Relaxed structures from a DFT study of F on O's site in amorphous In-Ga-Zn oxide (In:Ga:Zn = 3:1:2)

They can include metastable forms and reference structures, such as a clean host or a free molecule. Learned potentials proposed many of the starting structures, and made any amorphous part.

A periodic cell (FGa12In36O95Zn24, charge +1), relaxed in r2SCAN:
168
Lattice="12.9333 0 0 0 12.9333 0 0 0 12.9333" pbc="T T T"
O 4.818 8.464 0.016
O 4.04 11.447 0.061
O 7.155 6.703 0.214
O 7.997 4.083 0.268
O 7.108 10.566 0.334
Ga 1.106 4.945 0.506
O 7.674 0.689 0.647
Zn 3.319 2.515 0.658
In 6.101 4.763 0.764
O 10.297 2.974 0.93
O 10.719 12.633 0.907
O 4.311 5.631 0.992
O 12.249 5.064 1.052
In 8.917 11.535 1.091
Zn 11.192 6.705 1.203
Zn 8.518 7.742 1.25
O 0.213 0.57 1.269
O 1.802 6.559 1.318
Ga 12.715 11.707 1.262
O 12.14 8.44 1.373
In 1.302 8.694 1.399
Zn 5.911 9.259 1.371
O 2.006 3.698 1.518
O 9.651 9.576 1.585
O 1.632 10.98 1.932
In 3.592 11.811 2.049
O 3.102 0.991 2.086
O 5.607 12.581 2.141
In 10.864 1.382 2.211
In 8.918 4.254 2.224
O 9.567 6.361 2.233
Ga 7.266 0.987 2.516
O 7.169 8.399 2.614
In 3.156 5.36 2.697
Ga 11.131 9.365 2.663
O 8.775 2.132 2.805
O 6.887 4.88 2.848
O 4.743 10.072 2.802
O 12.153 10.852 2.848
In 1.215 1.328 2.999
O 8.071 12.156 2.953
O 12.469 2.479 3.172
In 12.475 4.517 3.331
Zn 4.15 1.919 3.498
O 6.045 1.986 3.453
O 1.64 8.673 3.467
O 12.121 6.594 3.74
O 4.261 6.86 3.731
In 6.242 11.277 3.742
O 10.383 4.299 3.785
In 6.406 6.779 3.791
O 10.708 0.251 3.947
O 4.096 3.888 3.928
Zn 8.455 8.89 4.021
O 1.462 5.236 4.063
In 1.016 10.723 4.128
In 3.681 8.825 4.254
O 10.415 8.852 4.263
In 10.171 6.359 4.375
Zn 9.379 2.515 4.636
O 0.658 12.773 4.585
O 2.453 1.84 4.661
In 6.219 3.673 4.706
In 9.098 12.173 4.827
O 8.288 7.084 4.87
In 0.768 7.283 4.923
O 3.062 10.763 4.883
O 7.766 10.389 5.043
O 8.081 0.912 5.317
In 2.398 3.827 5.362
O 5.54 8.419 5.366
O 5.508 12.282 5.424
O 6.137 5.605 5.635
In 11.816 0.565 5.694
O 8.192 3.771 5.67
O 0.18 9.63 5.741
Zn 11.185 9.869 5.71
Zn 1.89 0.516 6.005
O 10.716 2.272 6.042
O 2.563 7.665 5.985
In 4.426 6.662 6.21
Ga 4.116 11.43 6.256
O 10.573 11.704 6.29
O 0.515 3.751 6.381
O 5.559 2.631 6.504
O 10.315 5.875 6.529
In 8.056 5.714 6.618
In 6.568 0.82 6.675
O 3.521 4.851 6.742
In 6.831 9.275 6.748
O 12.846 6.838 6.882
O 2.971 12.458 7.219
O 0.261 0.754 7.34
O 2.966 2.267 7.433
In 9.261 2.777 7.396
In 12.051 4.853 7.38
O 4.928 10.29 7.512
Zn 10.94 7.42 7.634
O 10.917 9.299 7.574
Ga 4.429 3.509 7.67
O 7.659 7.546 7.675
Zn 0.202 9.811 7.679
Zn 1.014 2.522 7.76
Zn 1.633 7.144 7.776
O 7.772 10.653 8.04
O 8.099 1.255 8.097
O 4.5 7.463 8.184
In 9.878 10.977 8.219
O 5.435 0.12 8.362
Ga 3.744 0.841 8.358
O 8.435 4.474 8.387
O 11 3.372 8.691
O 5.287 4.66 8.841
O 1.634 8.872 8.771
In 3.653 9.268 8.869
Zn 0.112 12.747 9.031
O 2.336 5.88 9.066
O 12.707 10.917 9.18
In 6.098 11.256 9.22
Ga 4.159 6.031 9.29
O 9.999 6.882 9.299
Ga 8.239 7.388 9.405
O 12.382 5.687 9.462
F 2.265 0.462 9.584
O 0.975 3.265 9.559
Zn 9.987 4.837 9.56
O 10.03 12.414 9.591
O 4.172 2.355 9.684
Zn 6.997 4.28 9.7
In 8.325 0.793 10.056
Zn 11.996 2.535 10.146
Ga 1.041 5.088 10.086
O 5.069 9.749 10.321
Zn 2.433 2.522 10.476
O 7.463 6.054 10.484
O 7.717 8.722 10.556
O 2.559 10.851 10.634
O 12.563 0.701 10.739
O 7.103 2.567 10.69
In 0.762 9.79 10.746
Zn 11.314 6.811 10.789
O 7.209 12.07 10.811
O 4.488 6.598 10.978
O 12.189 8.452 11.108
Ga 5.362 2.233 11.153
O 9.761 1.473 11.406
Zn 7.981 10.371 11.396
O 4.955 0.472 11.469
O 10.346 4.983 11.49
In 6.184 7.672 11.524
In 3.032 12.619 11.556
In 10.91 12.566 11.552
O 1.746 5.335 11.773
O 12.668 3.186 11.942
Zn 3.78 9.8 11.948
O 9.709 10.869 12.035
O 2.306 1.547 12.138
Zn 8.641 5.805 12.14
O 2.069 8.715 12.387
Zn 0.383 1.46 12.5
O 12.521 10.957 12.495
In 3.236 6.858 12.604
O 10.012 7.399 12.626
In 10.979 9.296 12.556
Zn 8.586 2.275 12.714
Ga 11.258 3.968 12.723
O 4.972 3.093 12.756
In 6.059 12.377 12.887

A periodic cell (FGa12In36O95Zn24, charge +1), relaxed in HSE06:
168
Lattice="12.9333 0 0 0 12.9333 0 0 0 12.9333" pbc="T T T"
O 4.073 11.446 0.085
O 7.167 6.664 0.215
O 7.993 4.069 0.284
O 7.13 10.588 0.337
Ga 1.12 4.942 0.5
O 7.627 0.724 0.653
Zn 3.307 2.491 0.663
In 6.105 4.738 0.781
O 10.593 12.743 0.822
O 10.3 2.989 0.937
O 12.265 5.073 1.044
O 4.336 5.646 0.987
In 8.924 11.536 1.088
Zn 11.194 6.712 1.202
Zn 8.535 7.714 1.244
O 0.205 0.517 1.284
O 1.827 6.535 1.324
Ga 12.912 11.631 1.274
O 12.155 8.431 1.404
In 1.309 8.627 1.424
Zn 5.925 9.268 1.372
O 2.031 3.713 1.505
O 9.688 9.608 1.587
O 1.704 10.96 1.965
O 3.086 0.972 2.121
In 3.635 11.812 2.062
In 10.856 1.369 2.2
In 8.924 4.242 2.228
O 9.581 6.337 2.234
O 5.615 12.583 2.164
Ga 7.264 0.998 2.519
O 7.19 8.376 2.599
In 3.176 5.352 2.684
Ga 11.156 9.395 2.669
O 8.781 2.133 2.806
O 6.895 4.881 2.849
O 4.775 10.077 2.824
O 12.214 10.853 2.837
O 8.074 12.16 2.943
In 1.197 1.295 3.02
O 12.479 2.482 3.109
In 12.466 4.508 3.303
O 6.04 2.008 3.438
Zn 4.138 1.928 3.514
O 1.645 8.66 3.482
O 4.275 6.862 3.715
O 10.39 4.294 3.784
O 12.124 6.568 3.766
In 6.418 6.778 3.784
In 6.256 11.298 3.757
O 10.719 0.247 3.941
O 4.088 3.894 3.925
O 1.456 5.225 4.034
Zn 8.471 8.886 4.011
In 1.039 10.714 4.159
In 3.699 8.819 4.251
O 10.429 8.881 4.257
In 10.178 6.338 4.372
Zn 9.366 2.498 4.644
O 0.659 12.764 4.602
O 2.42 1.859 4.67
In 6.226 3.678 4.692
In 9.1 12.183 4.806
O 8.306 7.071 4.857
In 0.79 7.238 4.913
O 3.074 10.74 4.893
O 7.767 10.386 5.029
O 8.052 0.889 5.293
In 2.372 3.839 5.34
O 5.549 8.4 5.361
O 5.504 12.292 5.422
O 6.147 5.604 5.621
In 11.804 0.541 5.705
O 8.192 3.774 5.672
Zn 11.19 9.875 5.727
O 0.183 9.682 5.768
Zn 1.879 0.531 6.026
O 2.573 7.644 5.966
O 10.691 2.225 6.05
In 4.433 6.65 6.185
Ga 4.12 11.439 6.254
O 10.545 11.715 6.283
O 0.516 3.788 6.405
O 5.552 2.634 6.472
O 10.322 5.886 6.532
In 8.061 5.718 6.604
In 6.564 0.836 6.666
O 3.516 4.85 6.697
In 6.835 9.271 6.729
O 12.85 6.862 6.87
O 2.987 12.473 7.214
O 0.247 0.762 7.346
In 9.272 2.799 7.4
In 12.062 4.896 7.393
O 2.969 2.271 7.455
O 4.936 10.278 7.478
Ga 4.415 3.515 7.617
Zn 10.913 7.447 7.629
O 10.879 9.323 7.581
O 7.662 7.547 7.662
Zn 0.243 9.841 7.691
Zn 1.009 2.538 7.763
Zn 1.633 7.16 7.772
O 7.753 10.64 8.027
O 8.088 1.292 8.077
O 4.508 7.427 8.16
In 9.839 10.995 8.201
O 5.436 0.12 8.344
Ga 3.745 0.847 8.381
O 8.431 4.49 8.371
O 11 3.408 8.68
O 5.238 4.619 8.843
O 1.676 8.888 8.77
In 3.688 9.23 8.819
O 2.329 5.872 9.05
Zn 0.104 12.751 9.052
O 12.731 10.915 9.195
In 6.092 11.262 9.199
Ga 4.146 6.015 9.283
O 9.984 6.906 9.307
Ga 8.217 7.394 9.4
O 12.389 5.71 9.457
F 2.26 0.433 9.591
O 0.958 3.269 9.572
Zn 9.981 4.862 9.555
O 9.981 12.41 9.582
O 4.139 2.31 9.73
Zn 6.978 4.271 9.665
In 8.277 0.809 10.029
Ga 1.041 5.094 10.082
Zn 11.972 2.548 10.157
O 5.003 9.824 10.277
Zn 2.399 2.494 10.492
O 7.463 6.043 10.473
O 7.653 8.72 10.544
O 7.06 2.568 10.658
O 2.5 10.874 10.745
O 12.505 0.694 10.75
Zn 11.311 6.84 10.782
In 0.749 9.809 10.774
O 7.203 12.067 10.784
O 4.477 6.62 10.956
O 12.211 8.456 11.147
Ga 5.345 2.231 11.172
O 9.713 1.515 11.347
Zn 7.986 10.37 11.389
O 4.962 0.472 11.51
O 10.359 4.995 11.493
In 6.199 7.615 11.546
In 3.056 12.619 11.59
In 10.827 12.613 11.552
O 1.739 5.346 11.768
O 12.652 3.165 11.96
Zn 3.78 9.803 11.953
O 9.727 10.852 12.015
Zn 8.64 5.77 12.138
O 2.281 1.516 12.158
O 2.097 8.685 12.44
Zn 0.352 1.425 12.508
In 3.255 6.855 12.604
O 10.013 7.423 12.642
In 10.998 9.31 12.582
O 12.551 10.912 12.552
Zn 8.598 2.26 12.732
Ga 11.262 3.977 12.731
O 4.96 3.095 12.77
O 4.858 8.469 12.926
In 6.072 12.379 12.903

A periodic cell (FGa12In36O95Zn24, charge -1), relaxed in r2SCAN:
168
Lattice="12.9333 0 0 0 12.9333 0 0 0 12.9333" pbc="T T T"
O 7.069 6.83 0.169
O 8.002 4.246 0.307
O 7.061 10.666 0.358
O 5.214 2.986 0.47
Ga 1.062 4.973 0.455
O 7.704 0.753 0.632
Zn 3.324 2.5 0.643
O 10.252 3.028 0.93
In 6.098 4.918 0.88
O 4.236 5.667 0.858
O 12.195 5.116 1.014
O 10.675 12.698 0.951
In 8.86 11.635 1.12
O 0.218 0.61 1.217
Zn 11.142 6.768 1.181
Zn 8.468 7.775 1.23
Ga 12.773 11.739 1.24
O 1.746 6.577 1.305
Zn 5.886 9.277 1.33
O 1.957 3.714 1.448
O 12.1 8.5 1.375
In 1.271 8.7 1.403
O 9.621 9.692 1.644
O 1.633 10.992 1.882
In 3.588 11.84 1.85
O 3.079 0.992 2.08
O 5.586 12.626 2.056
In 10.842 1.443 2.198
In 8.924 4.316 2.231
O 9.546 6.426 2.256
Ga 7.241 1.068 2.454
In 3.151 5.408 2.6
O 7.152 8.444 2.6
Ga 11.134 9.457 2.67
O 4.714 10.12 2.734
O 8.732 2.216 2.842
O 6.903 4.955 2.9
O 12.175 10.932 2.856
In 1.203 1.365 2.957
O 8.051 12.29 3.021
O 12.467 2.534 3.139
In 12.464 4.588 3.199
Zn 4.181 1.902 3.445
O 1.637 8.685 3.456
O 6.075 1.875 3.603
O 4.28 6.922 3.552
O 12.127 6.635 3.719
In 6.207 11.327 3.68
O 4.111 3.897 3.778
O 10.405 4.348 3.778
In 6.388 6.861 3.85
Zn 8.502 8.934 3.941
O 1.44 5.26 3.979
O 10.628 0.492 4.061
In 1.045 10.724 4.122
In 3.691 8.813 4.237
O 10.449 8.875 4.25
In 10.181 6.436 4.377
O 2.468 1.863 4.626
Zn 9.46 2.587 4.635
O 0.615 12.793 4.562
In 6.22 3.695 4.656
O 3.09 10.776 4.825
O 8.29 7.149 4.892
In 0.766 7.292 4.946
In 9.1 12.207 4.903
O 7.807 10.415 4.971
In 2.4 3.867 5.196
O 5.538 8.382 5.362
O 5.586 12.14 5.471
O 8.176 3.781 5.649
O 6.123 5.605 5.628
O 8.317 0.964 5.721
O 0.204 9.529 5.706
In 11.83 0.652 5.757
Zn 11.219 9.818 5.778
Zn 1.858 0.506 5.914
O 2.598 7.584 5.96
O 10.841 2.527 6.108
O 5.465 2.527 6.32
Ga 4.087 11.332 6.31
O 10.673 11.723 6.298
O 0.687 3.527 6.402
In 4.466 6.64 6.364
O 10.321 5.814 6.473
O 3.534 4.737 6.628
In 8.059 5.729 6.625
In 6.501 0.758 6.696
In 6.921 9.308 6.673
O 12.893 6.554 6.837
O 3.29 12.868 6.92
In 11.882 4.429 7.003
O 0.34 0.746 7.38
In 9.143 2.715 7.374
Ga 4.537 3.489 7.545
O 10.643 9.097 7.456
O 5.044 10.189 7.499
F 2.5 10.478 7.453
Zn 0.606 9.764 7.606
Zn 11.155 7.26 7.691
O 7.553 7.534 7.669
Zn 1.66 6.881 7.819
Zn 1.301 2.483 7.871
O 7.888 10.659 7.997
O 7.787 1.543 8.297
O 3.281 2.333 8.348
O 4.311 7.259 8.313
In 10.037 10.877 8.276
O 5.523 0.019 8.421
O 8.518 4.518 8.367
Ga 3.731 0.493 8.611
O 5.47 4.679 8.58
O 10.979 3.271 8.678
In 3.589 9.161 8.849
O 1.532 8.54 8.916
O 2.344 5.525 9.03
O 12.608 10.797 8.986
Zn 12.851 12.659 8.993
In 6.179 11.107 9.175
O 9.987 6.915 9.289
Ga 8.235 7.428 9.368
Zn 10.15 4.867 9.491
Ga 4.149 5.663 9.485
O 12.274 5.665 9.493
O 0.948 3.158 9.644
O 10.03 12.437 9.557
Zn 7.068 4.298 9.665
In 8.242 0.798 10.104
Zn 12.014 2.485 10.12
Ga 0.923 5.009 10.064
O 5.051 9.687 10.294
Zn 2.695 2.801 10.43
O 7.4 6.129 10.45
O 7.707 8.798 10.499
O 2.488 10.771 10.52
O 12.569 0.638 10.701
In 0.727 9.699 10.668
O 4.219 3.835 10.773
Zn 11.296 6.84 10.794
O 7.14 12.065 10.822
O 7.172 2.77 10.918
O 4.39 6.734 10.928
O 12.063 8.521 11.113
In 3.194 12.783 11.075
O 9.712 1.479 11.411
In 6.091 7.785 11.427
O 5.061 0.885 11.496
O 10.298 5.049 11.49
Zn 7.932 10.382 11.469
Ga 5.43 2.681 11.569
In 10.878 12.619 11.588
O 1.553 5.501 11.734
O 12.593 3.155 11.947
Zn 3.7 9.901 11.892
O 2.382 1.612 12.021
Zn 8.564 5.881 12.087
O 9.65 10.948 12.062
Zn 0.507 1.472 12.408
O 1.991 8.761 12.394
In 3.151 6.926 12.54
O 12.441 11.009 12.498
Zn 8.5 2.42 12.635
In 10.92 9.379 12.587
Ga 11.202 3.994 12.686
O 9.92 7.492 12.67
O 4.007 11.662 12.742
In 6.037 12.526 12.791
O 4.741 8.575 12.911

A periodic cell (FGa12In36O95Zn24, charge -1), relaxed in HSE06:
168
Lattice="12.9333 0 0 0 12.9333 0 0 0 12.9333" pbc="T T T"
O 7.105 6.78 0.169
O 7.979 4.2 0.344
O 7.075 10.689 0.358
O 5.174 3.028 0.45
Ga 1.081 4.987 0.468
O 7.667 0.766 0.638
Zn 3.3 2.485 0.641
In 6.098 4.892 0.922
O 4.292 5.759 0.91
O 10.594 12.768 0.923
O 10.263 3.04 0.952
O 12.215 5.121 1.015
In 8.858 11.637 1.113
O 0.224 0.585 1.229
Zn 11.168 6.782 1.18
Zn 8.492 7.738 1.218
O 1.771 6.573 1.317
Zn 5.9 9.298 1.319
Ga 12.878 11.707 1.253
O 12.128 8.507 1.398
In 1.293 8.67 1.415
O 1.99 3.744 1.451
O 9.65 9.706 1.639
In 3.615 11.844 1.842
O 1.681 10.978 1.895
O 3.063 0.979 2.095
O 5.586 12.626 2.08
In 10.833 1.444 2.207
In 8.938 4.295 2.242
O 9.571 6.401 2.24
Ga 7.243 1.064 2.459
In 3.159 5.406 2.603
O 7.164 8.411 2.578
Ga 11.154 9.477 2.672
O 4.737 10.117 2.743
O 8.74 2.207 2.848
O 6.919 4.955 2.917
O 12.219 10.931 2.852
In 1.189 1.33 2.978
O 8.052 12.28 3.011
O 12.479 2.533 3.104
In 12.46 4.581 3.191
Zn 4.174 1.907 3.445
O 1.659 8.674 3.464
O 6.074 1.911 3.57
O 4.269 6.886 3.637
In 6.21 11.339 3.685
O 4.104 3.898 3.779
O 10.413 4.347 3.788
O 12.131 6.619 3.752
In 6.396 6.858 3.851
Zn 8.504 8.926 3.925
O 1.431 5.251 3.97
O 10.639 0.478 4.065
In 1.066 10.708 4.134
In 3.713 8.812 4.231
O 10.453 8.894 4.24
In 10.181 6.424 4.363
O 2.448 1.863 4.626
O 0.617 12.773 4.576
Zn 9.408 2.529 4.665
In 6.222 3.694 4.659
O 3.099 10.748 4.835
O 8.303 7.134 4.875
In 9.1 12.194 4.88
In 0.77 7.281 4.955
O 7.802 10.408 4.957
In 2.383 3.859 5.174
O 5.551 8.367 5.348
O 5.583 12.164 5.452
O 6.135 5.597 5.621
O 8.286 0.932 5.666
O 8.171 3.77 5.678
O 0.214 9.531 5.705
In 11.816 0.624 5.768
Zn 11.227 9.808 5.787
Zn 1.846 0.516 5.932
O 2.579 7.57 5.986
O 10.817 2.495 6.12
O 5.471 2.522 6.31
In 4.442 6.599 6.3
Ga 4.104 11.347 6.296
O 10.649 11.72 6.29
O 0.671 3.538 6.381
O 10.315 5.811 6.462
O 3.521 4.711 6.602
In 8.06 5.73 6.618
In 6.512 0.768 6.684
In 6.927 9.294 6.656
O 12.87 6.549 6.848
In 11.85 4.409 6.917
O 3.281 12.854 6.923
O 0.321 0.759 7.376
In 9.16 2.764 7.41
O 5.073 10.177 7.441
Ga 4.52 3.469 7.524
O 10.632 9.11 7.461
F 2.547 10.477 7.474
Zn 0.656 9.786 7.598
Zn 11.132 7.265 7.704
O 7.578 7.535 7.652
Zn 1.631 6.88 7.826
Zn 1.277 2.516 7.871
O 7.865 10.637 7.998
O 7.85 1.512 8.266
O 3.261 2.326 8.321
O 4.372 7.192 8.26
In 9.995 10.878 8.255
O 5.529 0.028 8.388
O 8.536 4.549 8.375
Ga 3.731 0.49 8.61
O 5.455 4.633 8.574
O 11.013 3.331 8.651
In 3.655 9.067 8.741
O 1.595 8.562 8.923
O 2.336 5.548 9.04
O 12.647 10.801 8.959
Zn 12.864 12.658 9.012
In 6.147 11.116 9.148
O 9.969 6.955 9.315
Ga 8.208 7.433 9.368
Zn 10.204 4.918 9.5
Ga 4.149 5.632 9.48
O 0.941 3.201 9.642
Zn 7.066 4.292 9.642
O 12.265 5.736 9.624
O 10.008 12.395 9.568
In 8.233 0.768 10.082
Zn 12.024 2.513 10.117
Ga 0.922 5.047 10.093
O 4.924 9.778 10.218
Zn 2.68 2.795 10.419
O 7.39 6.124 10.445
O 7.612 8.799 10.484
In 0.725 9.717 10.643
O 12.523 0.65 10.697
O 2.341 10.916 10.716
O 4.201 3.839 10.757
O 7.116 12.058 10.795
O 7.148 2.773 10.898
O 4.389 6.74 10.901
Zn 11.238 6.913 10.86
O 12.073 8.586 11.127
In 3.198 12.807 11.094
O 9.67 1.463 11.39
O 5.055 0.904 11.528
O 10.257 5.011 11.513
In 6.105 7.713 11.462
Zn 7.924 10.383 11.456
Ga 5.418 2.697 11.562
In 10.848 12.629 11.607
O 1.599 5.489 11.755
Zn 3.678 9.925 11.869
O 2.359 1.616 12.018
O 12.579 3.149 11.955
Zn 8.538 5.797 12.084
O 9.641 10.941 12.059
Zn 0.483 1.455 12.407
O 2.026 8.731 12.423
In 3.177 6.924 12.536
O 12.407 11.041 12.546
Zn 8.482 2.4 12.627
In 10.941 9.417 12.614
Ga 11.204 3.996 12.7
O 9.981 7.507 12.651
O 4.055 11.669 12.758
In 6.043 12.534 12.79
O 4.79 8.598 12.864

A periodic cell (Ga12In36O96Zn24), relaxed in r2SCAN:
168
Lattice="12.9333 0 0 0 12.9333 0 0 0 12.9333" pbc="T T T"
O 4.059 11.539 -0.001
O 7.141 6.771 0.178
O 7.991 4.162 0.33
O 5.145 2.963 0.398
O 7.066 10.645 0.362
Ga 1.059 4.986 0.461
O 7.678 0.71 0.638
Zn 3.29 2.535 0.777
O 10.295 2.995 0.948
In 6.099 4.842 0.886
O 4.283 5.69 0.909
O 12.202 5.11 1.032
O 10.686 12.647 0.994
In 8.869 11.591 1.11
Zn 11.18 6.767 1.17
Zn 8.498 7.765 1.22
O 0.139 0.629 1.339
O 1.767 6.598 1.307
Zn 5.89 9.274 1.333
Ga 12.617 11.771 1.285
O 12.123 8.505 1.365
In 1.293 8.726 1.404
O 1.945 3.774 1.522
O 9.613 9.617 1.617
O 1.609 10.99 1.942
In 3.584 11.799 2.008
O 5.596 12.598 2.125
O 3.073 0.955 2.172
In 10.902 1.43 2.229
In 8.96 4.29 2.227
O 9.57 6.416 2.225
Ga 7.27 1.037 2.467
In 3.147 5.403 2.62
O 7.15 8.423 2.596
Ga 11.12 9.406 2.666
O 4.738 10.076 2.788
O 8.764 2.184 2.85
O 6.931 4.935 2.893
O 12.115 10.906 2.893
O 8.083 12.255 3.022
In 1.204 1.312 3.065
O 12.507 2.543 3.223
In 12.504 4.593 3.218
Zn 4.206 1.857 3.518
O 1.635 8.666 3.472
O 6.104 1.88 3.574
O 12.131 6.646 3.727
O 4.28 6.858 3.665
In 6.241 11.299 3.704
O 4.107 3.858 3.779
O 10.425 4.349 3.787
In 6.406 6.836 3.839
Zn 8.476 8.927 3.949
O 1.463 5.291 4.018
O 10.665 0.499 4.1
In 1.017 10.71 4.127
In 3.681 8.778 4.244
O 10.424 8.873 4.269
In 10.182 6.432 4.364
Zn 9.486 2.579 4.64
In 6.273 3.687 4.624
O 0.614 12.76 4.598
O 2.52 1.792 4.732
O 8.293 7.142 4.884
O 3.072 10.714 4.86
In 9.128 12.208 4.882
In 0.775 7.288 4.963
O 7.79 10.413 4.999
In 2.406 3.835 5.196
O 5.546 8.383 5.365
O 5.538 12.203 5.47
O 6.152 5.583 5.627
O 8.211 3.767 5.657
O 0.216 9.571 5.746
In 11.842 0.646 5.817
O 8.334 0.929 5.751
Zn 11.217 9.817 5.756
Zn 1.851 0.474 5.998
O 2.606 7.628 6.007
O 10.816 2.512 6.136
O 5.549 2.52 6.266
O 0.636 3.593 6.322
In 4.459 6.612 6.3
Ga 4.124 11.311 6.251
O 10.638 11.691 6.306
O 10.317 5.853 6.479
O 3.532 4.757 6.61
In 8.073 5.711 6.631
In 6.527 0.759 6.719
In 6.897 9.264 6.684
In 11.813 4.404 6.931
O 12.879 6.607 6.859
O 2.89 12.308 7.147
O 0.356 0.816 7.368
In 9.124 2.698 7.403
Ga 4.566 3.482 7.445
O 4.916 10.149 7.501
O 10.995 9.217 7.608
O 7.622 7.541 7.661
Zn 0.271 9.813 7.692
O 3.228 2.252 7.805
Zn 1.258 2.581 7.818
Zn 1.629 6.973 7.799
Zn 11.182 7.26 7.755
O 7.798 10.654 7.994
O 7.733 1.534 8.321
O 4.478 7.145 8.297
In 9.96 10.915 8.252
O 5.35 0.001 8.38
Ga 3.608 0.546 8.383
O 8.524 4.507 8.386
O 5.459 4.567 8.604
O 10.989 3.3 8.673
O 1.638 8.77 8.77
In 3.703 8.963 8.844
O 2.314 5.67 9.039
O 12.794 11.016 9.124
In 6.085 11.116 9.188
Zn 0.516 12.801 9.159
O 9.98 6.94 9.301
Ga 8.219 7.396 9.389
Zn 10.193 4.894 9.503
Ga 4.127 5.563 9.47
O 0.921 3.244 9.589
O 12.258 5.752 9.609
O 9.86 12.403 9.58
O 2.336 0.625 9.701
Zn 7.074 4.227 9.668
In 8.161 0.792 10.146
Zn 12.037 2.508 10.107
Ga 0.927 5.067 10.08
O 5.034 9.64 10.291
O 7.39 6.077 10.447
Zn 2.47 2.567 10.525
O 7.684 8.76 10.524
O 4.032 3.623 10.617
In 0.778 9.826 10.716
O 2.542 10.896 10.678
O 12.534 0.703 10.791
O 7.055 12.037 10.826
O 7.056 2.692 10.92
O 4.412 6.62 10.933
Zn 11.251 6.92 10.858
O 12.1 8.622 11.015
O 9.654 1.436 11.435
O 4.912 0.771 11.481
Ga 5.287 2.593 11.501
O 10.226 4.956 11.496
In 6.114 7.682 11.453
Zn 7.923 10.37 11.453
In 10.86 12.593 11.5
In 3.021 12.74 11.524
O 1.6 5.495 11.752
Zn 3.743 9.858 11.917
O 12.636 3.223 11.952
Zn 8.56 5.797 12.089
O 9.648 10.933 12.058
O 2.273 1.608 12.29
O 2.023 8.758 12.384
Zn 0.365 1.498 12.527
In 3.166 6.897 12.546
O 12.462 11.029 12.523
O 10.05 7.456 12.582
In 10.97 9.387 12.556
Zn 8.49 2.372 12.665
Ga 11.204 3.991 12.692
In 6.01 12.497 12.829
O 4.783 8.515 12.908
